Relaxed structures: Ia-3 Dy2O3(110) on Ia-3 In2O3(110)

1 cell of Dy2O3(110) on 1 of In2O3(110), with [1-1-1] along [1-1-1]; the film is strained by −4.0% and −4.0% in the plane and +3.8% along its normal. The learned potential PET-MAD placed the film on the substrate, for up to three pairs of terminations. DFT then relaxed up to 6 Å on each side of the interface, with the rest of the substrate held and the rest of the film rigid, and the same atoms of each slab alone.

The interface (40 Dy, 48 In and 132 O atoms), relaxed in r2SCAN+rVV10:
220
Lattice="8.7904 0 0 -2.9301 8.2877 0 0 0 53.76" pbc="T T F"
O 0.32 7.02 7.147
O 0.902 1.306 7.155
O 5.418 1.057 7.256
O 3.664 4.838 7.326
In 4.798 3.086 7.372
O 6.845 3.385 7.402
In 1.691 5.518 7.421
O 5 7.516 7.445
In 7.545 1.299 7.456
In -1.684 7.495 7.593
O 0.865 4.147 8.736
In 4.213 0.156 8.772
O 3.604 2.319 8.892
O 6.551 5.867 9.024
In 4.423 6.233 9.012
In 1.469 2.082 9.07
O 2.29 6.598 9.167
In -1.246 4.022 9.32
O 2.134 0.012 9.423
O -0.659 1.901 9.453
O 5.002 0.757 10.712
In 1.678 5.042 10.657
O 3.889 4.952 10.732
O 5.015 7.529 10.716
In 4.196 2.835 10.919
In -1.663 6.976 10.882
O 1.969 2.919 11.046
O 6.278 3.258 10.984
O -0.416 5.165 11.033
In 7.112 1.171 11.143
O -0.69 8.175 12.346
O 1.973 6.181 12.41
In 4.199 6.355 12.429
O -0.429 2.224 12.606
In 4.395 0 12.669
In -1.465 4.144 12.669
O 6.29 6.064 12.733
In 1.661 1.933 12.91
O 3.887 2.107 12.929
O 6.55 0.113 12.993
In -1.269 7.113 14.223
O 6.29 3.129 14.3
O 3.887 5.387 14.304
O -0.429 5.049 14.364
In 7.522 1.314 14.464
In 1.661 5.458 14.464
O 0.853 0.757 14.627
O 1.973 3.35 14.563
O 0.853 7.533 14.623
In 4.199 3.247 14.704
O 3.783 8.286 15.935
In 7.129 4.283 16.017
O -2.24 6.439 15.998
O 3.62 1.735 16.194
In 1.465 2.072 16.258
O -0.69 2.408 16.322
In 4.395 6.216 16.258
O 2.24 5.992 16.518
In 1.661 8.149 16.499
O 5.007 4.146 16.581
In 7.522 0.897 17.812
O 2.077 3.387 17.889
O -0.853 4.899 17.893
O 0.957 0.794 17.953
In 4.199 2.83 18.052
In -1.662 6.974 18.052
O 5.431 1.015 18.216
O 4.903 7.044 18.212
O 0.429 7.383 18.152
In 1.269 5.319 18.293
O 5.17 4.031 19.523
O 7.833 2.037 19.587
In 1.269 2.211 19.606
In 4.395 0 19.847
In -1.465 4.144 19.847
O 2.501 6.368 19.783
O 3.36 1.92 19.91
In 4.592 6.077 20.087
O -1.973 6.25 20.106
O 0.69 4.257 20.17
In 4.592 2.969 21.4
O 5.431 0.905 21.541
O 0.957 1.243 21.481
O 0.429 7.272 21.477
In 7.522 1.314 21.641
In 1.661 5.458 21.641
O 4.903 7.494 21.741
O 6.713 3.389 21.801
O 3.783 4.901 21.805
In -1.661 7.391 21.882
O 0.849 4.14 23.106
In 4.195 0.138 23.182
O 3.611 2.291 23.165
In 1.46 2.07 23.438
O 6.549 5.874 23.368
In 4.394 6.217 23.428
O 2.24 6.551 23.483
O 8.098 1.851 23.69
In -1.271 4 23.681
O -0.857 8.286 23.743
O 5.02 0.756 25.04
In 1.661 5.04 24.963
O 3.884 4.93 25.113
O 5.001 7.531 25.054
In 4.197 2.82 25.213
In -1.67 6.973 25.209
O 6.288 3.231 25.336
O 1.982 2.913 25.383
O -0.427 5.161 25.393
In 7.131 1.17 25.467
O 1.975 6.191 26.725
O -0.713 8.22 26.658
In 4.193 6.338 26.759
O -0.418 2.216 26.924
In 4.376 0.002 26.977
In -1.453 4.13 27.023
O 6.274 6.036 27.039
O 6.521 0.068 27.346
In 1.661 1.958 27.266
O 3.902 2.094 27.261
Dy -1.297 7.135 28.605
O 6.358 3.163 28.709
O 3.968 5.439 28.729
O -0.46 5.042 28.752
Dy 1.681 5.496 28.848
Dy 7.489 1.299 28.912
O 1.958 3.326 28.947
O 0.843 7.62 29.012
O 0.831 0.82 29.051
Dy 4.227 3.239 29.138
O 6.633 0.029 30.515
Dy 7.2 4.327 30.55
O -2.161 6.543 30.596
O 3.655 1.822 30.748
Dy 1.47 2.095 30.816
Dy 4.393 6.236 30.814
O -0.722 2.371 30.894
O 2.158 5.907 31.022
O 5.089 4.152 31.13
Dy 1.584 8.147 31.082
Dy 7.489 0.935 32.487
O 0.961 0.838 32.633
O 2.104 3.34 32.6
O -0.839 4.838 32.62
Dy 4.239 2.897 32.754
Dy -1.681 6.962 32.761
O 5.361 1.031 32.911
O 4.825 7.038 32.892
O 0.459 7.405 32.868
Dy 1.307 5.313 33.033
Dy 1.281 2.152 34.421
O 5.139 4.117 34.372
O 7.786 1.958 34.465
O 2.459 6.341 34.63
Dy 4.4 0.019 34.696
Dy -1.461 4.161 34.695
O 3.409 1.983 34.763
O -1.917 6.366 34.925
O 0.728 4.207 35.017
Dy 4.587 6.17 34.969
Dy 4.559 3.01 36.358
O 5.409 0.914 36.519
O 1.03 1.28 36.497
O 0.497 7.29 36.479
Dy 7.546 1.361 36.635
Dy 1.63 5.426 36.636
O 6.713 3.48 36.775
O 3.764 4.977 36.794
O 4.908 7.484 36.752
Dy -1.624 7.379 36.912
Dy 4.279 0.175 38.301
O 3.7 2.394 38.346
O 0.781 4.169 38.253
O 6.579 5.955 38.509
Dy 1.47 2.089 38.576
Dy 4.396 6.234 38.577
O 2.214 6.512 38.645
O 8.028 1.785 38.805
Dy -1.339 4.005 38.849
O 2.157 0.01 38.898
Dy 1.63 5.086 40.24
O 5.016 0.7 40.377
O 3.89 4.983 40.4
O 5.033 7.491 40.359
Dy 4.182 2.819 40.516
Dy -1.623 7.04 40.515
O 6.32 3.266 40.633
O 1.907 2.898 40.656
O -0.488 5.178 40.674
Dy 7.17 1.172 40.794
O -0.724 8.277 42.12
O 1.926 6.096 42.232
Dy 4.203 6.292 42.196
Dy 4.408 0.025 42.447
O -0.47 2.204 42.401
Dy 7.313 4.152 42.454
O 6.333 6.123 42.508
Dy 1.671 2.034 42.708
O 3.955 2.233 42.718
O 6.602 0.073 42.795
Dy -1.321 7.127 44.119
O -0.449 5.058 44.235
O 6.35 3.164 44.281
O 3.961 5.409 44.28
Dy 1.683 5.473 44.424
O 0.825 0.838 44.529
Dy 7.468 1.301 44.472
O 0.858 7.631 44.515
O 1.997 3.299 44.565
Dy 4.244 3.183 44.855
O 6.572 0.027 45.984
Dy 7.152 4.343 46.029
O -2.179 6.553 46.048
Dy 1.428 2.019 46.186
Dy 4.423 6.214 46.266
O 3.54 1.68 46.425
O -0.576 2.544 46.434
O 2.135 5.964 46.545
Dy 1.636 8.076 46.468
O 5.098 4.207 46.6

The slab of Ia-3 In2O3(110) alone (48 In and 72 O atoms), relaxed in r2SCAN+rVV10:
120
Lattice="8.7904 0 0 -2.9301 8.2877 0 0 0 33.6" pbc="T T F"
O 0.902 1.306 6.728
O 0.32 7.02 6.72
O 5.418 1.057 6.828
In 4.798 3.086 6.944
O 3.664 4.838 6.898
In 7.545 1.299 7.028
O 6.845 3.385 6.974
In 1.691 5.518 6.994
O 5 7.516 7.018
In -1.684 7.495 7.166
In 4.213 0.156 8.345
O 0.865 4.147 8.309
O 3.604 2.319 8.465
In 1.469 2.082 8.643
O 6.551 5.867 8.597
In 4.423 6.233 8.585
O 2.29 6.598 8.74
In -1.246 4.022 8.892
O 2.134 0.012 8.995
O -0.659 1.901 9.026
In 1.678 5.042 10.229
O 5.002 0.757 10.284
O 3.889 4.952 10.304
O 5.015 7.529 10.289
In 4.196 2.835 10.492
In -1.663 6.976 10.454
O 1.969 2.919 10.619
O 6.278 3.258 10.556
O -0.416 5.165 10.605
In 7.112 1.171 10.716
O -0.69 8.175 11.919
O 1.973 6.181 11.982
In 4.199 6.355 12.001
In 4.395 0 12.242
O -0.429 2.224 12.178
In -1.465 4.144 12.242
O 6.29 6.064 12.306
In 1.661 1.933 12.482
O 3.887 2.107 12.502
O 6.55 0.113 12.565
In -1.269 7.113 13.796
O 6.29 3.129 13.873
O -0.429 5.049 13.937
O 3.887 5.387 13.877
In 7.522 1.314 14.036
In 1.661 5.458 14.036
O 1.973 3.35 14.136
O 0.853 0.757 14.2
O 0.853 7.533 14.196
In 4.199 3.247 14.277
O 3.783 8.286 15.507
In 7.129 4.283 15.59
O -2.24 6.439 15.571
O 3.62 1.735 15.767
In 1.465 2.072 15.831
In 4.395 6.216 15.831
O -0.69 2.408 15.894
O 2.24 5.992 16.09
In 1.661 8.149 16.071
O 5.007 4.146 16.154
In 7.522 0.897 17.384
O 0.957 0.794 17.525
O 2.077 3.387 17.461
O -0.853 4.899 17.465
In 4.199 2.83 17.625
In -1.662 6.974 17.625
O 0.429 7.383 17.725
O 5.431 1.015 17.788
O 4.903 7.044 17.785
In 1.269 5.319 17.866
O 5.17 4.031 19.096
O 7.833 2.037 19.16
In 1.269 2.211 19.179
In 4.395 0 19.419
In -1.465 4.144 19.419
O 2.501 6.368 19.355
O 3.36 1.92 19.483
O 0.69 4.257 19.743
In 4.592 6.077 19.66
O -1.973 6.25 19.679
In 4.592 2.969 20.973
O 5.431 0.905 21.114
O 0.957 1.243 21.054
O 0.429 7.272 21.05
In 7.522 1.314 21.214
In 1.661 5.458 21.214
O 4.903 7.494 21.313
O 6.713 3.389 21.373
O 3.783 4.901 21.377
In -1.661 7.391 21.454
In 4.184 0.146 22.747
O 3.606 2.299 22.724
O 0.835 4.169 22.673
In 1.459 2.083 22.964
O 6.558 5.874 22.957
In 4.413 6.217 22.996
O 2.258 6.57 23.049
In -1.258 4.002 23.222
O 8.1 1.851 23.299
O -0.866 8.287 23.352
O 5.021 0.789 24.572
In 1.68 5.088 24.557
O 5.058 7.546 24.645
O 3.891 4.93 24.655
In 4.187 2.828 24.804
O 1.95 2.946 24.86
O 6.306 3.186 24.899
In -1.67 6.963 24.876
O -0.418 5.192 24.955
In 7.148 1.172 25.141
O 2.012 6.199 26.331
In 4.141 6.421 26.284
O -0.717 8.124 26.347
In -1.459 4.147 26.456
In 1.457 8.27 26.461
In 1.672 1.83 26.581
O -0.336 2.403 26.661
O 6.115 5.772 26.654
O 3.748 2.056 26.817
O 6.488 0.105 26.875

The strained slab of Ia-3 Dy2O3(110) alone (40 Dy and 60 O atoms), relaxed in r2SCAN+rVV10:
100
Lattice="8.7904 0 0 -2.9301 8.2877 0 0 0 32" pbc="T T F"
O 6.277 2.995 7.07
O -0.456 5.179 7.113
O 3.951 5.54 7.137
Dy -1.192 7.206 7.092
O 0.719 0.809 7.279
Dy 1.716 5.549 7.317
Dy 7.448 1.286 7.382
O 0.81 7.66 7.448
O 2.028 3.462 7.513
Dy 4.223 3.369 7.579
Dy 7.223 4.319 8.764
O 6.616 0.045 8.873
O -2.123 6.582 8.936
O 3.676 1.848 9.119
Dy 1.492 2.073 9.059
O -0.731 2.341 9.176
Dy 4.409 6.262 9.165
O 2.174 5.954 9.419
O 5.085 4.182 9.458
Dy 1.572 8.178 9.481
Dy 7.506 0.955 10.857
O 2.084 3.328 10.932
O -0.858 4.814 10.929
O 0.957 0.835 10.983
Dy 4.22 2.911 11.104
Dy -1.678 6.957 11.117
O 0.449 7.404 11.242
O 5.368 1.053 11.28
O 4.829 7.069 11.258
Dy 1.29 5.296 11.379
O 5.138 4.118 12.721
O 7.785 1.959 12.813
Dy 1.28 2.153 12.77
Dy 4.399 0.02 13.044
Dy -1.462 4.163 13.043
O 2.458 6.342 12.978
O 3.408 1.984 13.111
Dy 4.586 6.171 13.318
O -1.918 6.367 13.274
O 0.727 4.208 13.366
Dy 4.557 3.012 14.707
O 1.029 1.282 14.845
O 0.496 7.291 14.827
O 5.408 0.915 14.867
Dy 7.545 1.362 14.983
Dy 1.628 5.428 14.985
O 6.712 3.481 15.124
O 3.763 4.979 15.142
O 4.907 7.485 15.1
Dy -1.625 7.381 15.261
Dy 4.278 0.176 16.649
O 0.78 4.17 16.602
O 3.699 2.396 16.694
Dy 1.469 2.09 16.924
O 6.578 5.957 16.857
Dy 4.395 6.235 16.925
O 2.213 6.513 16.994
O 2.156 0.011 17.247
O 8.027 1.786 17.154
Dy -1.34 4.006 17.198
Dy 1.629 5.087 18.589
O 5.015 0.701 18.725
O 3.889 4.985 18.749
O 5.032 7.492 18.707
Dy 4.181 2.82 18.864
Dy -1.624 7.042 18.863
O 1.906 2.9 19.004
O 6.319 3.267 18.981
O -0.49 5.179 19.022
Dy 7.169 1.173 19.142
Dy 4.202 6.294 20.544
O -0.726 8.279 20.468
O 1.925 6.098 20.581
O -0.471 2.205 20.749
Dy 4.407 0.027 20.796
Dy 7.312 4.154 20.802
O 6.332 6.125 20.856
O 6.601 0.074 21.143
Dy 1.67 2.035 21.056
O 3.954 2.234 21.067
Dy -1.322 7.128 22.467
O 6.349 3.165 22.63
O -0.45 5.059 22.583
O 3.96 5.41 22.628
Dy 7.467 1.302 22.821
Dy 1.682 5.474 22.772
O 0.824 0.84 22.878
O 1.996 3.3 22.913
O 0.857 7.633 22.863
Dy 4.243 3.184 23.203
O 6.571 0.028 24.332
Dy 7.151 4.344 24.377
O -2.18 6.554 24.397
Dy 1.427 2.02 24.535
Dy 4.422 6.215 24.615
O 3.539 1.681 24.774
O -0.577 2.546 24.782
Dy 1.635 8.078 24.816
O 5.097 4.209 24.949
O 2.134 5.965 24.893

The interface (40 Dy, 48 In and 132 O atoms), relaxed in r2SCAN+rVV10:
220
Lattice="8.7904 0 0 -2.9301 8.2877 0 0 0 53.76" pbc="T T F"
O 5.238 4.043 7.115
O 7.971 2.082 7.174
O 3.271 1.745 7.345
O 2.665 6.654 7.344
In 1.256 2.319 7.413
In -1.455 4.167 7.535
In 1.458 8.286 7.528
O 0.714 4.318 7.627
O -2.014 6.248 7.648
In 4.649 6.015 7.704
In 4.574 2.972 8.856
O 0.418 7.234 9.042
O 5.415 0.959 9.1
O 0.979 1.196 9.137
In 1.666 5.467 9.117
In 7.533 1.316 9.191
O 3.728 4.884 9.346
O 4.901 7.501 9.34
O 6.699 3.355 9.422
In -1.678 7.342 9.437
O 0.862 4.142 10.637
O 3.621 2.295 10.697
In 4.191 0.141 10.774
O 6.532 5.861 10.941
In 1.471 2.06 11.034
In 4.378 6.213 11
O 2.234 6.554 11.036
In -1.255 3.996 11.25
O 8.112 1.843 11.268
O -0.832 8.263 11.321
In 1.661 5.041 12.542
O 5.007 0.755 12.623
O 5.007 7.531 12.619
O 3.887 4.938 12.682
In 4.199 2.83 12.782
In -1.662 6.974 12.782
O 1.973 2.9 12.942
O 6.29 3.239 12.882
O -0.429 5.159 12.946
In 7.129 1.175 13.023
O 1.973 6.181 14.317
In 4.199 6.355 14.336
O -0.69 8.175 14.253
O -0.429 2.224 14.513
In 4.395 0 14.577
In -1.465 4.144 14.577
O 6.29 6.064 14.64
In 1.661 1.933 14.817
O 3.887 2.107 14.836
O 6.55 0.113 14.9
In -1.269 7.113 16.13
O 6.29 3.129 16.207
O 3.887 5.387 16.211
O -0.429 5.049 16.271
In 7.522 1.314 16.371
In 1.661 5.458 16.371
O 0.853 0.757 16.535
O 1.973 3.35 16.471
O 0.853 7.533 16.531
In 4.199 3.247 16.612
O 3.783 8.286 17.842
In 7.129 4.283 17.925
O -2.24 6.439 17.906
O 3.62 1.735 18.102
In 1.465 2.072 18.165
O -0.69 2.408 18.229
In 4.395 6.216 18.165
O 2.24 5.992 18.425
In 1.661 8.149 18.406
O 5.007 4.146 18.489
In 7.522 0.897 19.719
O 2.077 3.387 19.796
O -0.853 4.899 19.8
O 0.957 0.794 19.86
In 4.199 2.83 19.96
In -1.662 6.974 19.96
O 5.431 1.015 20.123
O 4.903 7.044 20.119
O 0.429 7.383 20.059
In 1.269 5.319 20.2
O 5.17 4.031 21.431
O 7.833 2.037 21.494
In 1.269 2.211 21.513
O 2.501 6.368 21.69
In 4.395 0 21.754
O 3.36 1.92 21.818
In -1.465 4.144 21.754
In 4.592 6.077 21.995
O -1.973 6.25 22.014
O 0.69 4.257 22.077
In 4.596 2.97 23.298
O 5.438 0.907 23.431
O 0.955 1.237 23.384
O 0.426 7.274 23.378
In 7.525 1.318 23.546
In 1.663 5.458 23.541
O 4.905 7.498 23.642
O 6.713 3.389 23.701
O 3.785 4.902 23.7
In -1.663 7.388 23.795
O 0.841 4.14 24.993
In 4.202 0.138 25.072
O 3.611 2.275 25.052
In 1.46 2.073 25.328
O 6.546 5.881 25.281
In 4.397 6.22 25.326
O 2.24 6.553 25.398
O 8.101 1.856 25.597
In -1.276 4.007 25.577
O 2.086 0 25.674
O 5.032 0.739 26.936
In 1.651 5.027 26.865
O 3.863 4.91 26.97
O 5.023 7.526 26.965
In 4.186 2.809 27.094
In -1.661 6.982 27.146
O 6.26 3.223 27.201
O 1.962 2.9 27.266
O -0.424 5.181 27.275
In 7.129 1.151 27.36
Dy 4.191 6.263 28.74
O -0.763 8.18 28.672
O 1.914 6.041 28.763
O -0.491 2.11 28.891
Dy 7.322 4.093 29.013
Dy 1.439 8.259 28.954
O 6.328 6.064 29.057
O 3.945 2.185 29.216
O 6.552 0.015 29.327
Dy 1.641 1.956 29.265
Dy -1.309 7.095 30.665
O 6.359 3.094 30.784
O -0.462 5.003 30.824
O 3.962 5.376 30.8
Dy 7.469 1.219 30.938
Dy 1.674 5.452 30.928
O 1.963 3.285 31.045
O 0.815 0.781 31.094
O 0.836 7.586 31.053
Dy 4.223 3.185 31.203
Dy 7.193 4.262 32.604
O -2.177 6.487 32.647
O 3.688 8.255 32.555
O 3.64 1.759 32.804
Dy 1.452 2.035 32.874
O -0.734 2.307 32.943
Dy 4.383 6.174 32.882
O 2.148 5.866 33.097
Dy 1.573 8.091 33.147
O 5.078 4.092 33.195
Dy 7.475 0.882 34.538
O 0.944 0.779 34.698
O 2.087 3.287 34.656
O -0.86 4.784 34.674
Dy 4.221 2.836 34.813
Dy -1.694 6.903 34.813
O 0.444 7.349 34.93
O 5.356 0.973 34.971
O 4.821 6.982 34.953
Dy 1.294 5.256 35.091
O 5.123 4.056 36.431
O 7.77 1.897 36.524
Dy 1.266 2.092 36.48
O 2.443 6.281 36.688
O 3.393 1.923 36.821
Dy 7.314 4.101 36.753
Dy 1.454 8.246 36.754
Dy 4.571 6.11 37.028
O -1.933 6.306 36.984
O 0.712 4.147 37.076
Dy 4.543 2.95 38.417
O 0.481 7.229 38.537
O 5.393 0.854 38.578
O 1.014 1.22 38.555
Dy 7.531 1.3 38.694
Dy 1.614 5.366 38.695
O 6.697 3.42 38.834
O 4.892 7.424 38.81
O 3.748 4.917 38.852
Dy -1.64 7.319 38.971
O 0.766 4.109 40.312
Dy 4.263 0.115 40.359
O 3.685 2.334 40.404
Dy 1.454 2.029 40.635
O 6.563 5.895 40.568
Dy 4.381 6.174 40.635
O 2.199 6.452 40.704
O 8.012 1.725 40.864
Dy -1.355 3.945 40.908
O -0.789 8.237 40.957
Dy 1.606 5.004 42.308
O 5.019 0.64 42.424
O 3.874 4.91 42.435
O 5.033 7.434 42.402
Dy 4.163 2.753 42.565
Dy -1.62 6.978 42.583
O 6.305 3.198 42.706
O -0.513 5.101 42.744
Dy 7.164 1.124 42.828
O 1.873 2.809 42.753
Dy 4.225 6.222 44.213
O -0.716 8.212 44.229
O 1.934 6.044 44.266
O -0.496 2.119 44.502
Dy 1.474 8.258 44.525
Dy 7.306 4.116 44.621
O 6.346 6.09 44.569
O 3.96 2.212 44.753
O 3.666 8.273 44.813
Dy 1.642 1.985 44.925
Dy -1.193 7.119 46.126
O -0.379 5.085 46.184
Dy 7.49 1.179 46.315
O 3.985 5.367 46.255
O 6.356 2.964 46.422
Dy 1.698 5.479 46.384
O 0.69 0.631 46.63
O 2.092 3.312 46.589
Dy 4.242 3.318 46.6
O 0.952 7.583 46.551

The slab of Ia-3 In2O3(110) alone (48 In and 72 O atoms), relaxed in r2SCAN+rVV10:
120
Lattice="8.7904 0 0 -2.9301 8.2877 0 0 0 33.6" pbc="T T F"
O 5.238 4.043 6.72
O 7.971 2.082 6.779
O 2.665 6.654 6.949
O 3.271 1.745 6.95
In 1.256 2.319 7.018
In -1.455 4.167 7.14
In 1.458 8.286 7.133
O 0.714 4.318 7.232
In 4.649 6.015 7.309
O -2.014 6.248 7.253
In 4.574 2.972 8.461
O 0.418 7.234 8.647
O 5.415 0.959 8.705
O 0.979 1.196 8.742
In 1.666 5.467 8.722
In 7.533 1.316 8.796
O 4.901 7.501 8.945
O 6.699 3.355 9.027
O 3.728 4.884 8.951
In -1.678 7.342 9.042
O 0.862 4.142 10.242
O 3.621 2.295 10.302
In 4.191 0.141 10.379
O 6.532 5.861 10.546
In 1.471 2.06 10.639
In 4.378 6.213 10.605
O 2.234 6.554 10.641
O 8.112 1.843 10.873
In -1.255 3.996 10.855
O -0.832 8.263 10.926
In 1.661 5.041 12.147
O 5.007 0.755 12.227
O 5.007 7.531 12.224
O 3.887 4.938 12.287
In 4.199 2.83 12.387
In -1.662 6.974 12.387
O 1.973 2.9 12.547
O 6.29 3.239 12.487
In 7.129 1.175 12.628
O -0.429 5.159 12.551
O 1.973 6.181 13.922
In 4.199 6.355 13.941
O -0.69 8.175 13.858
O -0.429 2.224 14.118
In 4.395 0 14.182
In -1.465 4.144 14.182
O 6.29 6.064 14.245
In 1.661 1.933 14.422
O 3.887 2.107 14.441
O 6.55 0.113 14.505
In -1.269 7.113 15.735
O 6.29 3.129 15.812
O 3.887 5.387 15.816
O -0.429 5.049 15.876
In 7.522 1.314 15.976
In 1.661 5.458 15.976
O 0.853 0.757 16.139
O 1.973 3.35 16.076
O 0.853 7.533 16.136
In 4.199 3.247 16.216
O 3.783 8.286 17.447
In 7.129 4.283 17.53
O -2.24 6.439 17.511
O 3.62 1.735 17.706
In 1.465 2.072 17.77
O -0.69 2.408 17.834
In 4.395 6.216 17.77
O 2.24 5.992 18.03
In 1.661 8.149 18.011
O 5.007 4.146 18.093
In 7.522 0.897 19.324
O 2.077 3.387 19.401
O -0.853 4.899 19.405
O 0.957 0.794 19.465
In 4.199 2.83 19.565
In -1.662 6.974 19.565
O 5.431 1.015 19.728
O 4.903 7.044 19.724
O 0.429 7.383 19.664
In 1.269 5.319 19.805
O 5.17 4.031 21.036
O 7.833 2.037 21.099
In 1.269 2.211 21.118
O 2.501 6.368 21.295
In 4.395 0 21.359
O 3.36 1.92 21.423
In -1.465 4.144 21.359
In 4.592 6.077 21.599
O -1.973 6.25 21.618
O 0.69 4.257 21.682
In 4.612 2.973 22.887
O 5.446 0.889 23.039
O 0.964 1.226 22.981
O 0.414 7.27 22.991
In 7.526 1.311 23.113
In 1.663 5.457 23.147
O 6.725 3.389 23.319
O 3.778 4.903 23.308
O 4.903 7.482 23.294
In -1.678 7.392 23.37
O 3.592 2.242 24.573
O 0.8 4.13 24.6
In 4.178 0.122 24.701
O 6.503 5.833 24.855
In 1.465 2.061 24.957
In 4.364 6.2 25.011
O 2.235 6.564 24.999
O 8.123 1.817 25.14
In -1.278 3.986 25.259
O -0.864 8.281 25.291
In 1.685 4.934 26.425
O 4.884 0.76 26.612
In 4.176 2.843 26.574
O 3.795 4.91 26.563
In -1.693 6.909 26.59
In 6.923 1.055 26.654
O 5.125 7.594 26.71
O 6.3 3.085 26.764
O 2.034 2.841 26.866
O -0.318 5.412 26.88

The strained slab of Ia-3 Dy2O3(110) alone (40 Dy and 60 O atoms), relaxed in r2SCAN+rVV10:
100
Lattice="8.7904 0 0 -2.9301 8.2877 0 0 0 32" pbc="T T F"
O 1.936 6.028 7.131
O -0.682 8.231 7.057
O -0.363 2.315 7.23
Dy 4.108 6.24 7.201
O 6.237 5.927 7.252
Dy 1.431 8.259 7.412
Dy 7.253 4.034 7.486
Dy 1.685 1.92 7.646
O 3.966 2.148 7.62
O 3.677 8.193 7.718
Dy -1.371 7.082 8.797
O 6.352 3.078 9.135
O -0.519 4.996 9.094
O 3.94 5.373 9.142
Dy 7.507 1.211 9.2
Dy 1.635 5.429 9.24
O 0.848 0.78 9.375
O 1.962 3.281 9.425
O 0.81 7.557 9.382
Dy 4.198 3.16 9.546
Dy 7.19 4.276 10.948
O -2.176 6.498 10.94
O 3.697 8.269 10.864
O 3.642 1.747 11.145
Dy 1.451 2.009 11.207
Dy 4.387 6.187 11.209
O -0.727 2.307 11.255
O 2.147 5.865 11.42
O 5.088 4.1 11.531
Dy 1.577 8.08 11.464
Dy 7.473 0.881 12.86
O 0.942 0.778 13.02
O 2.085 3.285 12.978
O -0.861 4.783 12.996
Dy 4.22 2.835 13.135
Dy -1.696 6.902 13.135
O 5.354 0.972 13.293
O 4.82 6.981 13.275
O 0.443 7.348 13.252
Dy 1.293 5.255 13.413
O 7.769 1.897 14.846
Dy 1.264 2.091 14.802
O 5.122 4.055 14.753
O 2.441 6.28 15.01
O 3.392 1.922 15.143
Dy 7.312 4.1 15.075
Dy 1.452 8.245 15.076
O -1.934 6.305 15.306
O 0.711 4.146 15.398
Dy 4.57 6.109 15.35
Dy 4.541 2.949 16.739
O 5.392 0.853 16.9
O 1.013 1.219 16.877
O 0.479 7.228 16.859
Dy 7.529 1.299 17.016
Dy 1.612 5.365 17.017
O 4.89 7.423 17.132
O 6.695 3.418 17.156
O 3.747 4.916 17.174
Dy -1.642 7.318 17.293
O 0.764 4.108 18.634
Dy 4.261 0.114 18.681
O 3.683 2.333 18.726
O 6.562 5.894 18.89
Dy 1.453 2.028 18.957
Dy 4.379 6.173 18.957
O 2.197 6.451 19.026
O 8.011 1.724 19.186
Dy -1.356 3.944 19.23
O -0.791 8.236 19.279
Dy 1.604 5.003 20.63
O 5.017 0.639 20.746
O 5.032 7.433 20.724
O 3.872 4.909 20.757
Dy 4.161 2.752 20.887
Dy -1.621 6.977 20.905
O 6.304 3.197 21.028
O 1.871 2.808 21.075
O -0.515 5.1 21.066
Dy 7.163 1.123 21.151
Dy 4.224 6.221 22.535
O 1.933 6.043 22.588
O -0.717 8.211 22.551
O -0.498 2.118 22.824
Dy 1.472 8.257 22.847
Dy 7.304 4.115 22.944
O 6.344 6.089 22.891
O 3.958 2.212 23.075
O 3.664 8.272 23.135
Dy 1.64 1.984 23.247
Dy -1.194 7.117 24.448
O -0.381 5.084 24.506
Dy 7.489 1.178 24.637
O 3.983 5.366 24.577
O 6.355 2.963 24.744
Dy 1.696 5.478 24.706
O 2.09 3.311 24.911
Dy 4.24 3.317 24.922
O 0.95 7.582 24.873
O 0.689 0.63 24.952
